Relaxed surfaces of Cs2Ir3Ni15In16Sb4 (R3m)

Miller indices refer to the conventional cell with roughly a = 5.3 Å, c = 95.8 Å. A slab's termination, or an adsorbate's site, needn't be the most stable one. Unless it was free, the lattice is the bulk crystal's, which may come from another functional.

A (0001) slab (2 Cs, 16 In, 3 Ir, 15 Ni and 4 Sb atoms, net moment 0.6 μB), relaxed in r2SCAN+rVV10 with the first 28 atoms held:
40
Lattice="5.3439 0 0 -2.672 4.628 0 0 0 46.0744" pbc="T T F"
In 0 0 12.493
In 2.672 1.543 14.399
In 0 3.085 14.398
In 0 0 16.546
Ni -1.336 2.314 16.517
Ni 1.336 2.314 16.517
Ni 0 4.627 16.517
In 2.672 1.543 18.648
In 0 3.085 18.649
In 0 0 20.773
Ni 2.672 0 20.775
Ni -1.336 2.314 20.775
Ni 1.336 2.314 20.775
In 2.672 1.543 22.876
In 0 3.085 22.876
In 0 0 25.156
Ir 2.672 0 25.161
Ir -1.336 2.314 25.161
Ir 1.336 2.314 25.161
In 2.672 1.543 27.447
In 0 3.085 27.447
In 0 0 29.543
Ni 2.672 0 29.559
Ni -1.336 2.314 29.559
Ni 1.336 2.314 29.559
In 2.672 1.543 31.685
In 0 3.085 31.684
In 0 0 33.589
Cs 0 0 7.998
Sb 2.672 1.543 10.237
Sb 0 3.085 10.238
Ni 2.672 0 12.245
Ni -1.336 2.314 12.245
Ni 1.336 2.314 12.245
Ni 2.672 0 33.835
Ni -1.336 2.314 33.835
Ni 1.336 2.314 33.835
Sb 2.672 1.543 35.846
Sb 0 3.085 35.847
Cs 0 0 38.083

A (01-12) slab (6 Cs, 48 In, 9 Ir, 45 Ni and 12 Sb atoms, net moment 1.5 μB), relaxed in r2SCAN+rVV10 with the first 40 atoms held:
120
Lattice="5.3439 0 0 0 32.0525 0 0 0 29.7776" pbc="T T F"
Ir 0 1.813 12.797
In 2.672 1.808 12.796
Sb 0 18.863 12.896
Ni 0 6.19 13.22
In 2.672 6.175 13.219
In 0 23.004 13.296
In 2.672 10.202 13.608
Ni 0 10.452 13.632
In 0 27.235 13.706
Ni 1.336 20.78 13.856
Ni 4.008 20.78 13.856
Cs 2.672 14.477 14.022
In 0 31.443 14.112
Ni 1.336 25.039 14.268
Ni 4.008 25.039 14.268
Sb 2.672 18.718 14.432
In 0 3.94 14.553
Ni 1.336 29.278 14.678
Ni 4.008 29.278 14.678
In 2.672 22.856 14.832
In 0 8.157 14.96
Ir 1.336 1.591 15.1
Ir 4.008 1.591 15.1
In 2.672 27.086 15.241
Sb 0 12.295 15.36
Ni 1.336 5.968 15.524
Ni 4.008 5.968 15.524
In 2.672 31.294 15.648
Cs 0 16.528 15.77
Ni 1.336 10.23 15.936
Ni 4.007 10.23 15.936
In 2.672 3.791 16.088
Ni 2.672 20.557 16.16
In 0 20.811 16.184
In 2.672 8.01 16.496
In 0 24.845 16.574
Ni 2.672 24.816 16.572
Sb 2.672 12.15 16.896
In 0 29.053 16.981
Ni 2.672 29.055 16.981
Cs 0 13.623 7.818
In 0 2.142 7.866
Sb 2.672 19.96 7.874
Ir 2.672 2.103 8.096
In 0 6.717 8.783
Ni 2.672 6.68 8.909
In 2.672 23.504 8.931
In 0 10.225 9.088
Ni 2.672 10.667 9.159
In 2.672 31.778 9.316
In 2.672 27.69 9.376
Sb 0 19.259 9.48
Ni 1.369 21.316 9.466
Ni 3.975 21.316 9.466
In 2.672 4.333 9.683
Ni 1.391 25.511 9.916
Ni 3.953 25.511 9.916
In 0 23.35 10.231
Ir 1.329 2.022 10.329
Ir 4.015 2.022 10.329
Ni 1.41 29.746 10.325
Ni 3.934 29.746 10.325
Sb 2.672 12.715 10.436
In 2.672 8.585 10.498
In 0 27.571 10.604
Cs 2.672 16.984 10.751
Ni 1.344 6.331 10.996
Ni 4 6.331 10.996
In 0 31.792 11.017
Ni 1.347 10.694 11.415
Ni 3.997 10.694 11.415
In 0 4.157 11.455
Ni 0 20.978 11.593
In 2.672 21.23 11.673
In 0 8.452 11.928
Ni 0 25.289 12.013
Sb 0 12.66 12.143
In 2.672 25.305 12.108
Ni 0 29.523 12.387
In 2.672 29.528 12.52
In 0 1.351 17.472
Ir 2.672 1.373 17.508
Sb 2.672 18.326 17.631
In 0 5.709 17.691
Ni 2.672 5.727 17.785
In 2.672 22.521 17.864
In 0 9.784 18.124
Ni 2.672 10.033 18.198
In 2.672 26.825 18.285
Ni 1.319 20.281 18.372
Ni 4.025 20.281 18.372
Ni 1.346 24.612 18.767
Ni 3.998 24.612 18.767
In 2.672 30.998 18.765
Cs 0 14.048 19.023
In 2.672 3.519 19.237
Ni 1.289 28.87 19.219
Ni 4.055 28.87 19.219
Sb 0 18.235 19.325
In 0 22.398 19.343
In 2.672 7.655 19.576
Ir 1.377 1.162 19.836
Ir 3.967 1.162 19.836
In 0 26.611 19.833
Ni 1.243 5.518 19.899
Ni 4.101 5.518 19.899
Ni 1.316 9.713 20.327
Ni 4.028 9.713 20.327
Sb 2.672 11.786 20.302
In 0 31.028 20.491
In 0 3.342 20.649
Ni 0 20.277 20.612
In 2.672 20.73 20.69
In 0 7.553 20.882
Ni 0 24.355 20.875
In 2.672 24.366 21.012
Ni 0 28.663 21.255
In 2.672 28.582 21.422
Sb 0 11.085 21.898
Cs 2.672 17.313 21.94

A (10-11) slab (6 Cs, 48 In, 9 Ir, 45 Ni and 12 Sb atoms, net moment 1.4 μB), relaxed in r2SCAN+rVV10 with the first 44 atoms held:
120
Lattice="5.3439 0 0 -2.672 31.941 0 0 0 30.0361" pbc="T T F"
Ni 0 6.882 12.6
In 2.672 6.867 12.601
Ir 0 2.49 12.813
In 2.672 2.485 12.813
In 0 30.048 13.025
Ni 2.672 30.05 13.024
In 0 25.826 13.229
Ni 2.672 25.797 13.231
Ni 2.672 21.523 13.437
In 0 21.777 13.424
Cs 0 17.48 13.632
Sb 0 13.232 13.838
In 0 9.08 14.038
In 0 4.848 14.243
In 0 0.282 14.464
Ni 1.336 11.271 14.705
Ni 4.007 11.271 14.705
In 2.672 28.001 14.668
Ni 1.336 6.994 14.912
Ni 4.008 6.994 14.912
In 2.672 23.755 14.873
Ir 1.336 2.602 15.124
Ir 4.008 2.602 15.124
Sb 2.672 19.6 15.074
Ni -1.336 30.162 15.336
Ni 1.336 30.162 15.336
Sb 2.672 13.31 15.378
Ni -1.336 25.909 15.541
Ni 1.336 25.909 15.541
In 2.672 9.155 15.579
Ni -1.336 21.635 15.748
Ni 1.336 21.635 15.748
In 2.672 4.922 15.784
In 2.672 0.357 16.005
In 0 28.074 16.209
In 0 23.83 16.414
Sb 0 19.677 16.615
Cs 0 15.422 16.821
In 0 11.132 17.028
Ni 2.672 11.383 17.015
In 0 7.09 17.224
Ni 2.672 7.106 17.222
In 0 2.709 17.435
Ir 2.672 2.714 17.435
Cs 2.672 18.348 7.691
In 0 2.393 7.873
Ir 2.672 2.419 8.099
In 2.672 29.739 8.556
Sb 2.672 12.372 8.732
Ni 0 29.791 8.704
In 2.672 25.605 8.773
In 2.672 21.842 8.91
Ni 0 25.587 8.917
Ni 0 21.425 8.989
In 2.672 4.719 9.454
In 2.672 0.15 9.603
In 2.672 8.8 9.607
In 0 27.761 10.129
Sb 0 19.341 10.207
Ir 1.318 2.402 10.342
Ir 4.026 2.402 10.342
Ni 1.37 10.946 10.271
Ni 3.974 10.946 10.271
In 0 23.519 10.305
Ni 1.377 6.73 10.443
Ni 3.967 6.73 10.443
Sb 0 12.994 10.369
Ni -1.307 30.002 10.776
Ni 1.307 30.002 10.776
In 0 8.883 10.935
Ni -1.346 25.697 11.028
Ni 1.346 25.697 11.028
In 0 4.665 11.144
Ni -1.317 21.368 11.214
Ni 1.317 21.368 11.214
In 0 0.197 11.372
Cs 2.672 15.165 11.602
In 2.672 27.887 11.622
In 2.672 23.57 11.82
Sb 2.672 19.384 11.869
Ni 0 11.189 12.422
In 2.672 10.928 12.491
In 2.672 30.293 17.502
Ni 0 30.287 17.629
In 2.672 26.069 17.714
Ni 0 26.05 17.805
Ni 0 21.717 18.027
In 2.672 21.982 17.951
In 2.672 9.302 18.641
Sb 2.672 13.504 18.594
Cs 2.672 17.78 18.843
In 2.672 5.046 18.896
In 2.672 0.506 19.144
Ni 1.321 11.506 19.244
Ni 4.023 11.506 19.244
In 0 28.259 19.322
Ni 1.312 7.166 19.446
Ni 4.032 7.166 19.446
In 0 24.021 19.48
Ni -1.422 30.397 19.71
Ni 1.422 30.397 19.71
Ir 1.358 2.804 19.802
Ir 3.986 2.804 19.802
Ni -1.382 26.163 19.911
Ni 1.382 26.163 19.911
Sb 0 19.933 20.107
In 0 9.375 20.154
Sb 0 13.526 20.247
Ni -1.377 21.97 20.166
Ni 1.377 21.97 20.166
In 0 0.584 20.567
In 0 4.979 20.585
In 2.672 28.299 20.562
In 2.672 24.13 20.804
Ni 0 7.284 21.517
Ni 0 11.46 21.487
In 2.672 11.062 21.559
In 2.672 7.344 21.673
Sb 2.672 20.579 21.741
Cs 2.672 14.558 22.752

A (10-14) slab (6 Cs, 48 In, 9 Ir, 45 Ni and 12 Sb atoms, net moment 1.5 μB), relaxed in r2SCAN+rVV10 with the first 60 atoms held:
120
Lattice="5.3439 0 0 0 32.495 0 0 0 31.8435" pbc="T T F"
Ni 1.336 24.039 12.617
Ni 4.008 24.039 12.617
Sb 2.672 11.249 12.734
In 2.672 26.278 12.97
Sb 0 17.728 13.052
In 0 0.465 13.248
Ir 2.672 0.47 13.247
Ni 1.336 19.838 13.429
Ni 4.008 19.838 13.429
In 2.672 7.168 13.523
In 2.672 22.106 13.776
Ni 1.336 9.431 13.871
Ni 4.008 9.431 13.871
In 0 28.657 14.081
Ni 2.672 28.659 14.08
Sb 0 11.545 14.248
In 2.672 3.008 14.328
Sb 2.672 18.024 14.566
Ni 1.336 5.227 14.684
Ni 4.008 5.227 14.684
In 0 24.507 14.883
Ni 2.672 24.479 14.889
In 0 7.461 15.038
In 2.672 31.015 15.196
Cs 2.672 13.841 15.375
Ir 1.336 0.91 15.519
Ir 4.008 0.91 15.519
Ni 2.672 20.277 15.702
In 0 20.527 15.653
In 0 3.3 15.842
In 2.672 26.864 15.999
Ni 0 9.871 16.142
In 2.672 9.624 16.191
Ni 1.336 29.099 16.352
Ni 4.008 29.099 16.352
Cs 0 16.303 16.47
In 0 31.308 16.71
In 2.672 22.69 16.806
Ni 0 5.667 16.956
In 2.672 5.651 16.959
Ni 1.336 24.918 17.16
Ni 4.007 24.918 17.16
Sb 0 12.128 17.278
In 0 27.156 17.513
Sb 2.672 18.606 17.596
Ir 0 1.349 17.791
In 2.672 1.344 17.792
Ni 1.336 20.717 17.973
Ni 4.007 20.717 17.973
In 0 8.046 18.067
In 0 22.984 18.32
Ni 1.336 10.31 18.415
Ni 4.007 10.31 18.415
Ni 0 29.538 18.624
In 2.672 29.536 18.624
Sb 2.672 12.424 18.792
In 0 3.887 18.872
Sb 0 18.903 19.11
Ni 1.336 6.106 19.228
Ni 4.008 6.106 19.228
Sb 0 9.541 7.791
In 2.672 32.162 8.373
Ir 0 32.225 8.594
In 0 6.224 9.218
Sb 2.672 10.466 9.29
In 0 2.192 9.623
Ni 1.308 8.43 9.558
Ni 4.036 8.43 9.558
In 2.672 27.725 9.694
Ni 0 27.796 9.824
Ni 1.261 4.316 10.393
Ni 4.083 4.316 10.393
Cs 0 12.642 10.444
In 2.672 23.684 10.405
In 0 30.187 10.412
In 2.672 6.488 10.516
Ni 0 23.678 10.564
Cs 2.672 16.435 10.706
Ir 1.354 0.021 10.817
Ir 3.99 0.021 10.817
In 2.672 19.972 11.107
In 2.672 2.37 11.289
Ni 0 19.468 11.317
In 0 25.99 11.515
Ni 2.672 9.019 11.629
In 0 8.731 11.748
Ni 1.31 28.283 11.863
Ni 4.033 28.283 11.863
In 2.672 30.486 12.15
In 0 21.79 12.205
Ni 2.672 4.749 12.463
In 0 4.734 12.56
In 2.672 25.404 19.286
Ni 0 25.391 19.379
In 2.672 8.371 19.635
In 0 31.91 19.796
Ir 1.31 1.798 20.117
Ir 4.034 1.798 20.117
In 2.672 21.417 20.088
Ni 0 21.124 20.22
Ni 2.672 10.696 20.534
In 2.672 4.057 20.581
In 0 27.794 20.59
In 0 10.221 20.738
Ni 1.393 29.982 20.74
Ni 3.951 29.982 20.74
Cs 0 13.766 21.105
Ni 2.672 6.457 21.241
In 2.672 32.214 21.211
In 0 23.634 21.319
In 0 6.526 21.413
Cs 2.672 17.547 21.416
Ni 1.387 25.806 21.451
Ni 3.957 25.806 21.451
In 2.672 28.013 21.834
Ni 1.378 21.71 22.279
Ni 3.966 21.71 22.279
Sb 0 19.702 22.583
In 2.672 23.93 22.633
Sb 2.672 20.652 24.085

A (01-15) slab (6 Cs, 48 In, 9 Ir, 45 Ni and 12 Sb atoms, net moment 0.2 μB), relaxed in r2SCAN+rVV10 with the first 40 atoms held:
120
Lattice="5.3439 0 0 2.672 32.8229 0 0 0 29.4159" pbc="T T F"
In 5.344 2.978 12.745
In 2.672 9.31 12.688
Ni 5.344 9.555 12.747
Ir 1.336 0.574 12.957
Ir 4.008 0.574 12.957
Sb 5.344 17.986 13.199
In 2.672 24.48 13.182
Ni 5.344 24.451 13.175
In 5.344 30.995 13.17
In 5.344 7.096 13.74
Cs 2.672 13.485 13.698
Ni 1.336 4.849 13.991
Ni 4.008 4.849 13.991
In 2.672 2.615 14.244
In 5.344 22.029 14.176
In 2.672 28.588 14.175
Ni 5.344 28.59 14.175
Ni 4.008 19.749 14.418
Ni 6.679 19.749 14.418
Sb 5.344 11.137 14.717
Sb 2.672 17.626 14.699
Ni 1.336 9.011 14.997
Ni 4.007 9.011 14.997
Ir 2.672 0.031 15.206
In 5.344 0.026 15.205
In 2.672 6.734 15.24
In 5.344 26.161 15.175
Ni 4.008 23.908 15.424
Ni 6.679 23.908 15.424
Cs 5.344 15.27 15.716
In 2.672 21.667 15.676
Ni 2.672 4.305 16.239
In 5.344 4.289 16.236
Sb 2.672 10.777 16.217
In 5.344 30.27 16.169
Ni 4.008 28.047 16.425
Ni 6.68 28.047 16.425
Ni 2.672 19.205 16.668
In 5.344 19.452 16.728
In 2.672 25.798 16.675
Cs 5.344 13.489 7.492
In 2.672 4.073 8.208
In 5.344 9.921 8.219
Ir 1.358 1.688 8.368
Ir 3.986 1.688 8.368
Ni 2.672 10.321 8.406
Sb 2.672 19.64 8.412
In 2.672 32.047 8.572
In 5.344 25.512 8.846
Ni 2.672 25.408 9.003
In 2.672 7.984 9.157
In 5.344 3.683 9.627
Ni 1.411 5.816 9.734
Ni 3.933 5.816 9.734
In 2.672 23.001 9.72
In 5.344 29.695 9.765
Ni 2.672 29.811 9.829
Sb 2.672 12.224 9.926
Sb 5.344 18.789 9.886
Ni 3.976 20.838 10.142
Ni 6.712 20.838 10.142
Ir 5.344 1.132 10.601
Ni 1.352 10.067 10.568
Ni 3.992 10.067 10.568
In 2.672 27.345 10.585
In 2.672 1.093 10.658
In 5.344 7.807 10.736
Cs 2.672 16.366 10.839
Ni 3.978 24.995 11.004
Ni 6.71 24.995 11.004
In 5.344 22.759 11.205
Sb 5.344 11.923 11.57
Ni 5.344 5.357 11.733
In 2.672 31.41 11.727
In 2.672 5.308 11.871
Ni 3.99 29.134 11.974
Ni 6.697 29.134 11.974
Ni 5.344 20.245 12.198
In 5.344 26.884 12.188
In 2.672 20.492 12.322
In 5.344 8.256 17.094
In 2.672 1.874 17.237
Ni 2.672 8.513 17.212
In 5.344 23.43 17.526
Ni 2.672 23.369 17.647
Ir 4.058 32.284 17.593
Ir 6.63 32.284 17.593
In 2.672 29.902 17.655
Sb 2.672 16.836 17.844
In 2.672 5.985 18.214
Ni 1.297 3.736 18.417
Ni 4.047 3.736 18.417
Cs 5.344 12.397 18.577
In 5.344 27.597 18.552
In 2.672 20.928 18.677
Ni 2.672 27.515 18.651
Ni 4.031 18.678 18.847
Ni 6.657 18.678 18.847
In 5.344 1.345 18.988
Ni 1.311 7.913 19.271
Ni 4.033 7.913 19.271
Sb 2.672 9.969 19.513
Sb 5.344 16.509 19.488
In 5.344 5.768 19.724
Ni 4.083 22.91 19.653
Ni 6.605 22.91 19.653
In 2.672 25.052 19.683
Ir 2.672 31.507 19.771
In 5.344 31.526 20.029
In 5.344 20.768 20.295
Ni 5.344 3.375 20.419
In 2.672 3.327 20.598
Ni 4.046 26.979 20.615
Ni 6.642 26.979 20.615
In 2.672 29.182 20.872
Sb 5.344 9.115 20.99
Ni 5.344 18.416 21.005
In 5.344 24.775 20.979
In 2.672 18.819 21.19
Cs 2.672 15.252 21.929

A (10-17) slab (6 Cs, 48 In, 9 Ir, 45 Ni and 12 Sb atoms, net moment 1.5 μB), relaxed in r2SCAN+rVV10 with the first 50 atoms held:
120
Lattice="5.3439 0 0 -2.672 33.6817 0 0 0 30.7653" pbc="T T F"
Sb 2.672 6.825 12.574
Ni 2.672 20.225 12.925
In 0 20.252 12.915
In 0 0.365 13.132
Ni 2.672 0.38 13.126
Sb 2.672 13.785 13.475
In 2.672 22.738 13.702
Ni -1.336 25 13.751
Ni 1.336 25 13.751
In 0 27.237 13.808
In 2.672 2.888 13.906
Ni 1.336 5.178 13.946
Ni 4.008 5.178 13.946
Sb 0 7.323 14.034
In 0 16.412 14.215
Ni 2.672 16.172 14.297
Ir 0 29.896 14.537
In 2.672 29.891 14.538
Cs 2.672 9.75 14.841
In 2.672 18.712 15.065
Ni -1.336 20.966 15.116
Ni 1.336 20.966 15.116
In 0 23.232 15.164
Ni 1.336 1.122 15.319
Ni 4.008 1.122 15.319
In 0 32.556 15.265
In 0 3.383 15.367
Cs 0 12.337 15.594
Ni 0 25.742 15.943
In 2.672 25.74 15.943
Ni 0 5.919 16.137
In 2.672 5.681 16.218
Sb 2.672 14.771 16.399
Ni -1.336 16.913 16.488
Ni 1.336 16.913 16.488
In 0 19.207 16.526
In 0 28.226 16.73
Ir -1.336 30.638 16.728
Ir 1.336 30.638 16.728
In 2.672 33.05 16.726
Sb 0 8.309 16.957
Ni 0 21.709 17.308
In 2.672 21.736 17.299
In 2.672 1.848 17.515
Ni 0 1.863 17.51
Sb 0 15.269 17.859
In 0 24.222 18.086
Ni -1.336 26.484 18.135
Ni 1.336 26.484 18.135
In 2.672 28.721 18.192
Sb 0 4.54 7.916
Sb 2.672 5.613 9.3
Cs 2.672 11.923 9.451
In 0 1.369 9.721
Ni 1.303 3.617 9.792
Ni 4.041 3.617 9.792
In 0 28.358 9.846
In 2.672 15.447 9.852
Ni 0 15.047 10.087
Ir 2.672 28.458 10.061
Cs 0 7.977 10.167
In 0 17.493 10.431
In 2.672 21.863 10.729
In 2.672 31.058 10.714
Ni -1.379 19.596 10.944
Ni 1.379 19.596 10.944
In 2.672 1.81 10.974
Ni -1.384 33.286 11.101
Ni 1.384 33.286 11.101
In 0 24.203 11.616
Ni 2.672 24.188 11.699
Ni 2.672 4.467 11.776
Sb 0 13.253 11.765
In 0 4.206 11.928
In 2.672 26.683 12.122
Ni 1.313 15.456 12.186
Ni 4.031 15.456 12.186
In 2.672 17.697 12.157
Ir -1.316 29.079 12.213
Ir 1.316 29.079 12.213
In 0 31.496 12.327
Ni 1.349 6.637 18.244
Ni 3.995 6.637 18.244
In 0 4.349 18.273
In 2.672 17.888 18.492
Sb 2.672 8.853 18.621
Ni 0 17.609 18.675
In 0 31.376 18.994
Ir 2.672 31.387 19.026
In 0 20.224 19.41
In 2.672 24.703 19.392
Ni -1.35 22.44 19.455
Ni 1.35 22.44 19.455
Ni 1.367 2.509 19.642
Ni 3.977 2.509 19.642
In 0 0.33 19.717
In 2.672 4.836 19.718
In 0 27.105 20.205
Cs 2.672 14.2 20.29
Ni 2.672 27.184 20.293
Ni 2.672 7.219 20.398
In 0 6.764 20.585
Ni -1.386 18.461 20.63
Ni 1.386 18.461 20.63
Cs 0 10.295 20.911
In 2.672 20.686 20.928
Sb 0 16.513 21.208
In 2.672 29.673 21.19
Ir -1.367 32.077 21.261
Ir 1.367 32.077 21.261
In 2.672 0.7 21.416
Ni 2.672 23.232 21.444
Ni 2.672 3.174 21.596
In 0 23.244 21.581
In 0 3.267 21.738
Ni -1.276 27.831 22.234
Ni 1.276 27.831 22.234
In 2.672 25.57 22.411
Sb 2.672 17.63 22.566
In 0 30.118 22.593

A (01-18) slab (6 Cs, 48 In, 9 Ir, 45 Ni and 12 Sb atoms, net moment 0.6 μB), relaxed in r2SCAN+rVV10 with the first 44 atoms held:
120
Lattice="5.3439 0 0 0 34.2075 0 0 0 29.0222" pbc="T T F"
In 0 28.892 12.199
Ni 2.672 28.894 12.2
In 2.672 8.307 12.506
Ni 0 8.542 12.597
In 0 21.834 12.777
Ni 1.336 24.088 12.821
Ni 4.007 24.088 12.821
In 2.672 26.354 12.871
In 2.672 1.465 13.168
Ni 1.336 3.713 13.211
Ni 4.008 3.713 13.211
In 0 5.974 13.258
Ni 0 19.262 13.436
In 2.672 19.5 13.528
In 0 32.98 13.78
Ir 2.672 32.985 13.782
Cs 2.672 12.313 14.056
Sb 0 16.84 14.153
In 0 25.797 14.31
Ni 1.336 28.059 14.358
Ni 4.008 28.059 14.358
In 2.672 30.297 14.396
In 2.672 5.418 14.697
Ni 1.336 7.707 14.755
Ni 4.007 7.707 14.755
Sb 0 9.851 14.758
Ni 0 23.253 14.98
In 2.672 23.28 14.99
In 0 2.864 15.363
Ni 2.672 2.879 15.368
Sb 2.672 16.287 15.593
Ni 1.336 18.427 15.594
Ni 4.008 18.427 15.594
In 0 20.72 15.654
In 0 29.74 15.835
Ir 1.336 32.15 15.94
Ir 4.008 32.15 15.94
In 2.672 0.353 16.046
Sb 2.672 9.297 16.198
Cs 0 13.817 16.292
Ni 0 27.225 16.516
In 2.672 27.222 16.515
In 0 6.637 16.823
Ni 2.672 6.872 16.913
Cs 0 13.182 7.901
In 0 9.524 8.172
Ni 2.672 9.844 8.406
In 2.672 23.501 8.496
In 0 3.089 8.669
In 2.672 7.395 8.745
In 0 27.962 8.721
Ni 1.302 25.711 8.825
Ni 4.042 25.711 8.825
In 2.672 0.664 9.155
Ni 1.345 5.257 9.193
Ni 3.999 5.257 9.193
Ni 2.672 21.135 9.284
In 0 21.179 9.26
Ir 0 0.625 9.433
Sb 2.672 18.7 9.557
In 0 32.007 9.949
In 2.672 27.544 9.957
Sb 2.672 11.574 10.132
Ni 1.274 29.717 10.194
Ni 4.07 29.717 10.194
In 0 7.098 10.405
Ni 1.37 9.323 10.49
Ni 3.974 9.323 10.49
Ni 2.672 24.935 10.727
In 0 24.868 10.805
Ni 0 4.519 11.083
Sb 0 17.999 11.135
In 2.672 4.409 11.15
Ni 1.361 20.08 11.326
Ni 3.983 20.08 11.326
In 2.672 22.378 11.455
In 2.672 31.457 11.5
Ir 1.379 33.861 11.473
Ir 3.965 33.861 11.473
Cs 2.672 15.441 11.625
In 0 2.019 11.742
Sb 0 11.023 11.719
In 2.672 20.169 16.96
Ni 1.35 22.464 17.091
Ni 3.993 22.464 17.091
In 0 24.707 17.176
In 0 33.939 17.438
Ni 1.307 2.018 17.495
Ni 4.037 2.018 17.495
In 2.672 4.243 17.552
Ni 2.672 17.618 17.693
In 0 17.995 17.778
In 2.672 31.308 18.142
Ir 0 31.282 18.207
Ni 1.371 26.449 18.603
Ni 3.973 26.449 18.603
In 2.672 24.093 18.691
Sb 2.672 15.078 18.787
In 0 28.637 18.829
Ni 1.318 5.949 18.9
Ni 4.026 5.949 18.9
In 0 3.721 19.056
Ni 2.672 21.557 19.067
Cs 0 10.712 19.203
In 0 21.603 19.189
Sb 2.672 7.981 19.347
Ni 0 1.138 19.493
In 2.672 1.184 19.59
Ni 1.311 16.925 19.657
Ni 4.033 16.925 19.657
In 2.672 19.18 19.886
Ir 1.345 30.512 20.36
Ir 3.999 30.512 20.36
Sb 0 15.015 20.532
Ni 2.672 25.779 20.533
In 0 32.971 20.479
Sb 0 6.906 20.741
In 0 25.675 20.687
In 2.672 28.222 20.755
Cs 2.672 16.528 22.824

A (1 0 -1 10) slab (6 Cs, 48 In, 9 Ir, 45 Ni and 12 Sb atoms, net moment 0.6 μB), relaxed in r2SCAN+rVV10 with the first 42 atoms held:
120
Lattice="5.3439 0 0 0 35.4376 0 0 0 28.913" pbc="T T F"
Sb 2.672 0.242 12.356
Sb 2.672 7.26 12.39
In 0 9.958 12.799
Ni 2.672 9.729 12.91
In 0 16.843 12.897
Ni 1.336 14.589 13.13
Ni 4.007 14.589 13.13
In 2.672 26.779 13.233
In 2.672 12.345 13.358
Ni 0 19.43 13.359
In 2.672 19.428 13.361
Ir 1.336 24.386 13.534
Ir 4.008 24.386 13.534
Sb 0 0.916 13.744
In 0 29.337 13.709
Ni 2.672 29.352 13.702
In 0 21.992 13.834
Ni 1.336 34.214 13.922
Ni 4.008 34.214 13.922
Cs 2.672 3.424 14.245
In 2.672 31.937 14.166
Cs 0 6.085 14.672
In 0 13.017 14.747
Ni 1.336 10.736 14.993
Ni 4.007 10.736 14.993
Sb 2.672 8.6 15.169
Ni 0 15.596 15.214
In 2.672 15.622 15.201
In 2.672 22.664 15.223
Ni 1.336 20.437 15.443
Ni 4.008 20.437 15.443
In 0 25.388 15.619
Ir 2.672 25.393 15.617
In 0 32.609 15.555
In 0 18.187 15.674
Ni 1.336 30.359 15.786
Ni 4.008 30.359 15.786
In 2.672 28.122 16.01
Ni 0 35.221 16.005
In 2.672 34.995 16.115
Sb 0 2.256 16.523
Sb 0 9.274 16.556
Sb 0 32.728 8.001
Cs 2.672 4.94 8.649
In 2.672 8.495 8.586
In 2.672 15.009 8.768
Ni 0 8.143 8.868
In 0 10.613 8.969
In 0 24.797 8.951
Sb 2.672 34.006 9.224
Ni 1.337 12.791 9.253
Ni 4.007 12.791 9.253
In 0 17.391 9.324
In 2.672 19.972 9.334
Ir 1.346 22.329 9.278
Ir 3.998 22.329 9.278
Ni 2.672 17.43 9.447
In 2.672 27.32 9.619
Ni 0 27.265 9.724
Cs 0 0.999 9.801
In 0 29.866 9.941
Ni 1.292 32.122 10.006
Ni 4.052 32.122 10.006
In 2.672 11.023 10.607
Sb 0 6.556 10.747
Ni 1.322 8.783 10.902
Ni 4.022 8.783 10.902
In 0 20.635 10.976
Ni 2.672 13.646 11.097
In 0 13.751 11.142
Ni 1.368 18.482 11.303
Ni 3.976 18.482 11.303
Ir 0 23.332 11.337
In 2.672 23.366 11.4
In 2.672 30.529 11.432
Ni 1.307 28.315 11.65
Ni 4.037 28.315 11.65
In 2.672 16.218 11.668
Ni 2.672 33.247 11.844
In 0 26.041 11.891
In 0 32.977 12.051
In 2.672 11.959 16.857
In 2.672 18.847 16.921
Ni 0 11.702 17.077
Ni 1.353 16.601 17.257
Ni 3.991 16.601 17.257
In 0 21.353 17.415
In 0 28.785 17.397
In 0 14.394 17.481
Ni 2.672 21.438 17.499
In 2.672 31.217 17.786
Ni 0 31.333 17.839
Ir 1.377 26.438 17.853
Ir 3.967 26.438 17.853
Ni 1.357 0.752 18.008
Ni 3.987 0.752 18.008
In 2.672 24.049 17.994
Sb 2.672 2.995 18.137
In 0 33.962 18.302
Ni 1.389 12.8 18.909
Ni 3.955 12.8 18.909
In 2.672 15.052 18.939
Cs 2.672 8.517 19.112
Ni 2.672 17.654 19.137
In 0 17.665 19.26
Ni 1.28 22.371 19.321
Ni 4.064 22.371 19.321
In 0 24.681 19.534
Sb 0 10.937 19.716
Ni 1.341 32.225 19.662
Ni 4.003 32.225 19.662
In 2.672 20.123 19.789
Ir 0 27.57 19.805
In 2.672 34.396 19.928
Ni 2.672 1.431 20.031
In 2.672 27.627 20.078
Cs 0 4.641 20.212
In 0 1.083 20.311
In 0 30.095 20.356
Sb 2.672 12.21 20.931
